Relaxed structures from a DFT study of Si on Ir's site at the 1/2⟨110⟩ 60° dislocation in Ir (Fm-3m)

They can include metastable forms and reference structures, such as a clean host or a free molecule. Learned potentials proposed many of the starting structures, and made any amorphous part.

The defect in the dipole's cell (Ir629Si), relaxed in PBEsol with the first 420 atoms held:
630
Lattice="41.2196 0 -0.6772 1.2199 26.5685 0.7014 0 0 8.1259" pbc="T T T"
Ir 29.19 1.041 -0.292
Ir 24.336 1.26 -0.314
Ir 35.643 3.057 -0.193
Ir 30.854 3.17 -0.224
Ir 26.027 3.374 -0.24
Ir 32.51 5.323 -0.163
Ir 27.737 5.492 -0.171
Ir 22.82 5.698 -0.175
Ir 40.429 3.069 -0.131
Ir 37.247 5.254 -0.142
Ir 34.148 7.5 -0.118
Ir 38.822 7.468 -0.115
Ir 29.502 7.641 -0.119
Ir 24.94 7.872 -0.109
Ir 20.484 8.04 -0.073
Ir 26.536 10.019 -0.053
Ir 16.011 7.983 0.024
Ir 21.998 10.23 -0.01
Ir 28.119 12.183 -0.007
Ir 23.564 12.403 0.025
Ir 17.475 10.246 0.074
Ir 19.005 12.484 0.07
Ir 25.146 14.57 0.064
Ir 15.953 14.682 0.139
Ir 20.551 14.695 0.09
Ir 22.118 16.889 0.12
Ir 12.946 10.178 0.213
Ir 14.444 12.432 0.158
Ir 11.351 14.57 0.23
Ir 23.715 19.074 0.159
Ir 25.382 21.24 0.206
Ir 11.497 7.925 0.259
Ir 9.859 12.287 0.304
Ir 27.056 23.379 0.269
Ir 28.732 25.497 0.338
Ir 23.893 25.694 0.313
Ir 8.376 9.992 0.387
Ir 5.27 12.09 0.448
Ir 6.76 14.384 0.36
Ir 2.274 7.549 0.544
Ir 6.922 7.704 0.468
Ir 3.773 9.811 0.503
Ir 2.463 0.949 0.604
Ir 3.997 3.19 0.607
Ir 0.762 5.301 0.563
Ir 5.506 5.436 0.586
Ir 7.292 1.122 0.678
Ir 8.803 3.365 0.669
Ir 10.305 5.602 0.677
Ir 12.145 1.304 0.775
Ir 17.028 1.386 0.948
Ir 13.699 3.519 0.879
Ir 21.9 1.357 1.022
Ir 18.641 3.585 1.041
Ir 26.766 1.15 1.052
Ir 33.252 3.097 1.143
Ir 28.447 3.265 1.122
Ir 23.597 3.489 1.104
Ir 15.245 5.711 1.092
Ir 38.034 3.048 1.187
Ir 34.88 5.274 1.2
Ir 39.614 5.263 1.228
Ir 30.131 5.398 1.186
Ir 25.317 5.599 1.183
Ir 20.22 5.746 1.175
Ir 36.484 7.469 1.239
Ir 41.159 7.496 1.235
Ir 31.819 7.558 1.235
Ir 27.206 7.746 1.238
Ir 18.258 8.008 1.315
Ir 22.705 7.995 1.259
Ir 28.818 9.905 1.289
Ir 24.265 10.141 1.319
Ir 19.733 10.259 1.379
Ir 25.842 12.299 1.363
Ir 21.284 12.469 1.398
Ir 22.851 14.649 1.43
Ir 6.988 25.452 1.382
Ir 13.752 7.978 1.495
Ir 15.216 10.219 1.49
Ir 16.726 12.467 1.462
Ir 13.652 14.636 1.533
Ir 18.251 14.704 1.465
Ir 24.428 16.827 1.468
Ir 15.171 16.891 1.512
Ir 19.802 16.921 1.481
Ir 12.038 19.034 1.535
Ir 26.037 19 1.513
Ir 16.707 19.131 1.51
Ir 21.382 19.122 1.511
Ir 8.789 21.141 1.481
Ir 13.537 21.285 1.504
Ir 18.272 21.353 1.531
Ir 10.291 23.387 1.456
Ir 15.081 23.522 1.514
Ir 11.82 25.629 1.454
Ir 12.154 12.372 1.579
Ir 9.054 14.484 1.645
Ir 10.546 16.768 1.584
Ir 7.398 18.868 1.626
Ir 23.007 21.306 1.554
Ir 24.653 23.467 1.613
Ir 19.867 23.557 1.579
Ir 16.652 25.742 1.564
Ir 21.483 25.749 1.647
Ir 9.222 7.81 1.74
Ir 10.664 10.097 1.656
Ir 7.565 12.187 1.735
Ir 26.309 25.604 1.682
Ir 6.079 9.893 1.807
Ir 1.602 3.119 1.934
Ir 3.131 5.362 1.928
Ir 4.603 7.618 1.871
Ir 4.875 1.031 1.997
Ir 6.399 3.274 1.99
Ir 7.892 5.521 1.958
Ir 9.719 1.218 2.072
Ir 11.224 3.461 2.081
Ir 14.583 1.353 2.225
Ir 19.468 1.397 2.347
Ir 16.165 3.555 2.34
Ir 12.782 5.647 2.277
Ir 29.19 1.041 2.416
Ir 24.336 1.26 2.395
Ir 21.138 3.581 2.435
Ir 35.643 3.057 2.515
Ir 30.854 3.17 2.485
Ir 26.027 3.374 2.469
Ir 32.51 5.323 2.546
Ir 27.737 5.492 2.538
Ir 17.706 5.741 2.507
Ir 22.82 5.698 2.534
Ir 40.429 3.069 2.577
Ir 37.247 5.254 2.567
Ir 34.148 7.5 2.59
Ir 38.822 7.468 2.594
Ir 29.502 7.641 2.589
Ir 24.94 7.872 2.6
Ir 20.484 8.04 2.636
Ir 16.011 7.983 2.732
Ir 26.536 10.019 2.656
Ir 21.998 10.23 2.698
Ir 28.119 12.183 2.702
Ir 23.564 12.403 2.733
Ir 17.475 10.246 2.783
Ir 19.005 12.484 2.778
Ir 25.146 14.57 2.772
Ir 15.953 14.682 2.848
Ir 20.551 14.695 2.799
Ir 17.486 16.921 2.847
Ir 22.118 16.889 2.828
Ir 11.166 21.22 2.848
Ir 7.888 23.301 2.78
Ir 12.688 23.464 2.837
Ir 9.407 25.544 2.772
Ir 12.946 10.178 2.922
Ir 14.444 12.432 2.867
Ir 11.351 14.57 2.938
Ir 12.857 16.839 2.896
Ir 9.711 18.96 2.923
Ir 14.371 19.093 2.871
Ir 19.045 19.142 2.863
Ir 23.715 19.074 2.867
Ir 25.382 21.24 2.915
Ir 15.905 21.333 2.87
Ir 20.639 21.343 2.898
Ir 17.475 23.554 2.904
Ir 14.233 25.7 2.857
Ir 11.497 7.925 2.968
Ir 9.859 12.287 3.013
Ir 8.244 16.68 2.993
Ir 27.056 23.379 2.977
Ir 22.258 23.529 2.953
Ir 28.732 25.497 3.046
Ir 23.893 25.694 3.022
Ir 19.07 25.762 2.969
Ir 8.376 9.992 3.096
Ir 6.76 14.384 3.069
Ir 6.922 7.704 3.177
Ir 3.773 9.811 3.212
Ir 5.27 12.09 3.156
Ir 2.463 0.949 3.312
Ir 3.997 3.19 3.316
Ir 0.762 5.301 3.272
Ir 5.506 5.436 3.295
Ir 2.274 7.549 3.253
Ir 7.292 1.122 3.386
Ir 8.803 3.365 3.377
Ir 10.305 5.602 3.386
Ir 12.145 1.304 3.484
Ir 13.699 3.519 3.587
Ir 17.028 1.386 3.657
Ir 21.9 1.357 3.731
Ir 18.641 3.585 3.749
Ir 26.766 1.15 3.761
Ir 28.447 3.265 3.831
Ir 23.597 3.489 3.813
Ir 15.245 5.711 3.801
Ir 38.034 3.048 3.895
Ir 33.252 3.097 3.852
Ir 34.88 5.274 3.908
Ir 39.614 5.263 3.937
Ir 30.131 5.398 3.894
Ir 25.317 5.599 3.892
Ir 20.22 5.746 3.883
Ir 36.484 7.469 3.947
Ir 41.159 7.496 3.944
Ir 31.819 7.558 3.943
Ir 27.206 7.746 3.947
Ir 18.258 8.008 4.023
Ir 22.705 7.995 3.968
Ir 28.818 9.905 3.998
Ir 24.265 10.141 4.028
Ir 19.733 10.259 4.088
Ir 25.842 12.299 4.071
Ir 21.284 12.469 4.106
Ir 22.851 14.649 4.139
Ir 6.988 25.452 4.091
Ir 13.752 7.978 4.203
Ir 15.216 10.219 4.199
Ir 16.726 12.467 4.17
Ir 13.652 14.636 4.241
Ir 18.251 14.704 4.174
Ir 24.428 16.827 4.177
Ir 15.171 16.891 4.221
Ir 19.802 16.921 4.19
Ir 12.038 19.034 4.244
Ir 26.037 19 4.222
Ir 16.707 19.132 4.218
Ir 21.382 19.122 4.219
Ir 8.789 21.141 4.19
Ir 13.537 21.285 4.213
Ir 18.272 21.353 4.239
Ir 10.291 23.387 4.164
Ir 15.081 23.522 4.222
Ir 11.82 25.629 4.163
Ir 12.154 12.372 4.288
Ir 10.546 16.768 4.292
Ir 7.398 18.868 4.335
Ir 23.007 21.306 4.263
Ir 24.653 23.467 4.322
Ir 19.867 23.557 4.287
Ir 16.652 25.742 4.273
Ir 9.222 7.81 4.449
Ir 10.664 10.097 4.365
Ir 7.565 12.187 4.444
Ir 9.054 14.484 4.353
Ir 26.309 25.604 4.39
Ir 21.483 25.749 4.355
Ir 6.079 9.893 4.516
Ir 1.602 3.119 4.642
Ir 3.131 5.362 4.637
Ir 4.603 7.618 4.579
Ir 4.875 1.031 4.705
Ir 6.399 3.274 4.699
Ir 7.892 5.521 4.667
Ir 9.719 1.218 4.78
Ir 11.224 3.461 4.79
Ir 14.583 1.353 4.933
Ir 16.165 3.555 5.048
Ir 12.782 5.647 4.985
Ir 29.19 1.041 5.125
Ir 24.336 1.26 5.103
Ir 19.468 1.397 5.056
Ir 21.138 3.581 5.144
Ir 35.643 3.057 5.224
Ir 30.854 3.17 5.194
Ir 26.027 3.374 5.178
Ir 27.737 5.492 5.246
Ir 17.706 5.741 5.216
Ir 22.82 5.698 5.243
Ir 40.429 3.069 5.286
Ir 32.51 5.323 5.254
Ir 37.247 5.254 5.275
Ir 34.148 7.5 5.299
Ir 38.822 7.468 5.302
Ir 29.502 7.641 5.298
Ir 24.94 7.872 5.308
Ir 20.484 8.04 5.344
Ir 16.011 7.983 5.441
Ir 26.536 10.019 5.365
Ir 21.998 10.23 5.407
Ir 28.119 12.183 5.411
Ir 23.564 12.403 5.442
Ir 17.475 10.246 5.492
Ir 19.005 12.484 5.487
Ir 25.146 14.57 5.481
Ir 20.551 14.695 5.508
Ir 22.118 16.889 5.537
Ir 7.888 23.301 5.489
Ir 12.688 23.464 5.546
Ir 9.407 25.544 5.481
Ir 12.946 10.178 5.63
Ir 14.444 12.432 5.576
Ir 11.351 14.57 5.647
Ir 15.953 14.682 5.556
Ir 12.857 16.839 5.605
Ir 17.486 16.921 5.556
Ir 9.711 18.96 5.631
Ir 14.371 19.093 5.58
Ir 19.045 19.142 5.572
Ir 23.715 19.074 5.576
Ir 11.166 21.22 5.557
Ir 25.382 21.24 5.623
Ir 15.905 21.333 5.579
Ir 20.639 21.343 5.607
Ir 17.475 23.554 5.613
Ir 14.233 25.7 5.565
Ir 11.497 7.925 5.676
Ir 9.859 12.287 5.722
Ir 8.244 16.68 5.702
Ir 27.056 23.379 5.686
Ir 22.258 23.529 5.662
Ir 23.893 25.694 5.73
Ir 19.07 25.762 5.678
Ir 8.376 9.992 5.804
Ir 6.76 14.384 5.778
Ir 28.732 25.497 5.755
Ir 6.922 7.704 5.885
Ir 3.773 9.811 5.921
Ir 5.27 12.09 5.865
Ir 2.463 0.949 6.021
Ir 3.997 3.19 6.024
Ir 0.762 5.301 5.981
Ir 5.506 5.436 6.003
Ir 2.274 7.549 5.961
Ir 7.292 1.122 6.095
Ir 8.803 3.365 6.086
Ir 10.305 5.602 6.094
Ir 12.145 1.304 6.192
Ir 13.699 3.519 6.296
Ir 17.028 1.386 6.366
Ir 21.9 1.357 6.439
Ir 26.766 1.15 6.47
Ir 28.447 3.265 6.539
Ir 23.597 3.489 6.521
Ir 18.641 3.585 6.458
Ir 15.245 5.711 6.509
Ir 38.034 3.048 6.604
Ir 33.252 3.097 6.561
Ir 34.88 5.274 6.617
Ir 39.614 5.263 6.645
Ir 30.131 5.398 6.603
Ir 25.317 5.599 6.6
Ir 20.22 5.746 6.592
Ir 36.484 7.469 6.656
Ir 41.159 7.496 6.652
Ir 31.819 7.558 6.652
Ir 27.206 7.746 6.655
Ir 18.258 8.008 6.732
Ir 22.705 7.995 6.677
Ir 28.818 9.905 6.707
Ir 24.265 10.141 6.737
Ir 19.733 10.259 6.796
Ir 25.842 12.299 6.78
Ir 21.284 12.469 6.815
Ir 22.851 14.649 6.848
Ir 6.988 25.452 6.799
Ir 13.752 7.978 6.912
Ir 15.216 10.219 6.908
Ir 16.726 12.467 6.879
Ir 18.251 14.704 6.882
Ir 24.428 16.827 6.886
Ir 15.171 16.891 6.929
Ir 19.802 16.921 6.899
Ir 26.037 19 6.931
Ir 16.707 19.132 6.927
Ir 21.382 19.122 6.928
Ir 8.789 21.141 6.899
Ir 13.537 21.285 6.922
Ir 18.272 21.353 6.948
Ir 10.291 23.387 6.873
Ir 15.081 23.522 6.931
Ir 11.82 25.629 6.871
Ir 12.154 12.372 6.997
Ir 13.652 14.636 6.95
Ir 10.546 16.768 7.001
Ir 7.398 18.868 7.043
Ir 12.038 19.034 6.952
Ir 23.007 21.306 6.971
Ir 24.653 23.467 7.03
Ir 19.867 23.557 6.996
Ir 16.652 25.742 6.982
Ir 10.664 10.097 7.074
Ir 9.054 14.484 7.062
Ir 26.309 25.604 7.099
Ir 21.483 25.749 7.064
Ir 9.222 7.81 7.158
Ir 6.079 9.893 7.224
Ir 7.565 12.187 7.153
Ir 3.131 5.362 7.346
Ir 4.603 7.618 7.288
Ir 4.875 1.031 7.414
Ir 1.602 3.119 7.351
Ir 6.399 3.274 7.407
Ir 7.892 5.521 7.376
Ir 9.719 1.218 7.489
Ir 11.224 3.461 7.498
Ir 14.583 1.353 7.642
Ir 12.782 5.647 7.694
Ir 19.468 1.397 7.765
Ir 16.165 3.555 7.757
Ir 21.138 3.581 7.852
Ir 17.706 5.741 7.925
Ir 7.888 23.301 8.198
Ir 9.407 25.544 8.19
Ir 12.857 16.839 8.313
Ir 17.486 16.921 8.265
Ir 9.711 18.96 8.34
Ir 14.371 19.093 8.289
Ir 19.045 19.142 8.28
Ir 11.166 21.22 8.266
Ir 15.905 21.333 8.287
Ir 20.639 21.343 8.316
Ir 12.688 23.464 8.254
Ir 17.475 23.554 8.321
Ir 14.233 25.7 8.274
Ir 8.244 16.68 8.411
Ir 22.258 23.529 8.371
Ir 19.07 25.762 8.387
Ir 34.021 0.872 -0.258
Ir 38.841 0.849 -0.19
Ir 35.733 9.691 -0.086
Ir 40.368 9.696 -0.112
Ir 31.114 9.812 -0.073
Ir 37.292 11.897 -0.066
Ir 38.826 14.123 -0.058
Ir 40.329 16.376 -0.084
Ir 41.786 18.622 -0.069
Ir 32.696 11.992 -0.033
Ir 34.268 14.148 0
Ir 29.715 14.359 0.036
Ir 35.833 16.308 0.023
Ir 31.307 16.524 0.08
Ir 26.732 16.743 0.108
Si 37.323 18.627 0.136
Ir 32.919 18.669 0.136
Ir 28.352 18.905 0.156
Ir 35.112 20.881 0.224
Ir 30.171 21.053 0.212
Ir 40.246 20.884 0.283
Ir 36.81 22.983 0.344
Ir 31.891 23.169 0.285
Ir 3.662 16.477 0.44
Ir 38.446 25.2 0.431
Ir 33.588 25.29 0.366
Ir 0.672 11.95 0.55
Ir 2.173 14.211 0.512
Ir 41.786 23.071 0.472
Ir 36.428 0.842 1.122
Ir 31.608 0.947 1.075
Ir 41.103 14.158 1.249
Ir 33.418 9.737 1.275
Ir 38.051 9.678 1.258
Ir 34.991 11.917 1.308
Ir 39.593 11.903 1.258
Ir 30.402 12.078 1.333
Ir 36.553 14.114 1.331
Ir 38.072 16.366 1.313
Ir 2.133 25.277 1.278
Ir 31.992 14.247 1.374
Ir 27.434 14.47 1.405
Ir 33.572 16.411 1.412
Ir 39.489 18.623 1.365
Ir 3.979 20.983 1.363
Ir 5.482 23.211 1.394
Ir 29.024 16.637 1.451
Ir 35.169 18.563 1.453
Ir 30.641 18.792 1.499
Ir 37.785 20.848 1.615
Ir 32.612 20.947 1.569
Ir 27.764 21.151 1.564
Ir 29.466 23.275 1.631
Ir 5.949 16.58 1.709
Ir 39.322 23.04 1.741
Ir 34.329 23.059 1.659
Ir 31.155 25.391 1.704
Ir 4.466 14.288 1.792
Ir 2.831 18.654 1.839
Ir 36.022 25.211 1.751
Ir 40.906 25.238 1.846
Ir 0.047 0.884 1.907
Ir 1.462 9.746 1.894
Ir 2.972 12.011 1.858
Ir 1.379 16.412 1.88
Ir 1.482 20.938 2.433
Ir 34.021 0.87 2.452
Ir 38.845 0.851 2.519
Ir 35.733 9.69 2.622
Ir 40.367 9.701 2.599
Ir 31.113 9.811 2.636
Ir 37.292 11.889 2.642
Ir 38.829 14.115 2.647
Ir 40.332 16.379 2.624
Ir 41.795 18.624 2.625
Ir 32.692 11.984 2.677
Ir 34.269 14.156 2.707
Ir 29.714 14.357 2.744
Ir 35.833 16.344 2.735
Ir 3.046 23.114 2.678
Ir 4.557 25.356 2.696
Ir 31.3 16.518 2.788
Ir 26.733 16.743 2.817
Ir 37.315 18.566 2.838
Ir 32.893 18.66 2.838
Ir 6.394 21.055 2.814
Ir 28.36 18.907 2.868
Ir 35.177 20.871 2.93
Ir 30.166 21.05 2.921
Ir 40.232 20.882 2.989
Ir 31.888 23.167 2.994
Ir 3.662 16.479 3.148
Ir 5.097 18.758 3.078
Ir 36.818 22.999 3.055
Ir 38.457 25.206 3.14
Ir 33.585 25.292 3.074
Ir 2.172 14.212 3.219
Ir 41.772 23.073 3.179
Ir 0.672 11.951 3.258
Ir 36.43 0.843 3.832
Ir 31.606 0.947 3.784
Ir 33.419 9.736 3.984
Ir 38.052 9.674 3.967
Ir 34.991 11.921 4.016
Ir 39.589 11.919 3.969
Ir 30.401 12.076 4.043
Ir 36.55 14.108 4.037
Ir 41.107 14.16 3.956
Ir 38.097 16.324 4.037
Ir 2.128 25.275 3.988
Ir 31.992 14.246 4.083
Ir 27.435 14.471 4.114
Ir 33.565 16.412 4.124
Ir 39.561 18.609 4.093
Ir 3.965 20.981 4.07
Ir 5.477 23.208 4.103
Ir 29.024 16.64 4.161
Ir 35.101 18.57 4.184
Ir 30.662 18.793 4.218
Ir 37.755 20.845 4.323
Ir 32.619 20.949 4.272
Ir 27.764 21.152 4.274
Ir 29.466 23.276 4.34
Ir 5.948 16.579 4.417
Ir 34.326 23.064 4.361
Ir 31.154 25.391 4.412
Ir 4.466 14.289 4.5
Ir 39.308 23.032 4.457
Ir 36.024 25.209 4.459
Ir 0.046 0.884 4.616
Ir 1.463 9.747 4.602
Ir 2.972 12.011 4.567
Ir 1.381 16.407 4.586
Ir 2.811 18.654 4.559
Ir 40.901 25.236 4.558
Ir 1.46 20.938 5.139
Ir 38.843 0.85 5.228
Ir 34.021 0.873 5.16
Ir 35.733 9.69 5.331
Ir 40.366 9.703 5.303
Ir 31.113 9.812 5.345
Ir 40.342 16.375 5.336
Ir 37.292 11.888 5.351
Ir 32.692 11.983 5.383
Ir 38.83 14.11 5.353
Ir 34.268 14.153 5.419
Ir 35.833 16.339 5.442
Ir 37.337 18.513 5.435
Ir 41.801 18.621 5.357
Ir 3.043 23.11 5.389
Ir 4.555 25.354 5.406
Ir 29.715 14.358 5.454
Ir 31.301 16.521 5.502
Ir 26.733 16.743 5.525
Ir 6.395 21.055 5.521
Ir 32.908 18.672 5.576
Ir 28.357 18.906 5.572
Ir 35.121 20.871 5.631
Ir 30.174 21.051 5.628
Ir 40.212 20.868 5.696
Ir 31.893 23.17 5.701
Ir 5.095 18.759 5.78
Ir 36.803 22.991 5.767
Ir 38.451 25.199 5.849
Ir 33.588 25.293 5.78
Ir 2.172 14.211 5.93
Ir 3.661 16.479 5.856
Ir 41.76 23.064 5.888
Ir 0.672 11.952 5.967
Ir 36.429 0.842 6.54
Ir 31.607 0.946 6.493
Ir 33.418 9.737 6.693
Ir 38.051 9.679 6.676
Ir 34.992 11.917 6.722
Ir 39.592 11.906 6.682
Ir 36.551 14.11 6.744
Ir 41.104 14.157 6.668
Ir 38.086 16.342 6.748
Ir 2.123 25.272 6.696
Ir 30.403 12.08 6.752
Ir 31.993 14.25 6.79
Ir 27.434 14.47 6.823
Ir 33.578 16.418 6.833
Ir 3.981 20.983 6.782
Ir 5.483 23.21 6.811
Ir 29.024 16.638 6.87
Ir 35.22 18.573 6.929
Ir 39.48 18.629 6.856
Ir 30.64 18.793 6.928
Ir 37.672 20.762 7.037
Ir 32.614 20.951 6.984
Ir 27.769 21.152 6.982
Ir 29.468 23.276 7.047
Ir 5.947 16.581 7.125
Ir 34.33 23.07 7.071
Ir 31.155 25.391 7.12
Ir 4.466 14.288 7.208
Ir 39.275 23.011 7.164
Ir 36.023 25.212 7.169
Ir 0.039 0.878 7.323
Ir 1.461 9.746 7.311
Ir 2.972 12.011 7.275
Ir 1.382 16.41 7.297
Ir 2.831 18.655 7.269
Ir 40.887 25.223 7.265
Ir 1.471 20.935 7.843
Ir 3.047 23.111 8.094
Ir 4.557 25.356 8.113
Ir 6.397 21.055 8.23
Ir 5.101 18.757 8.493
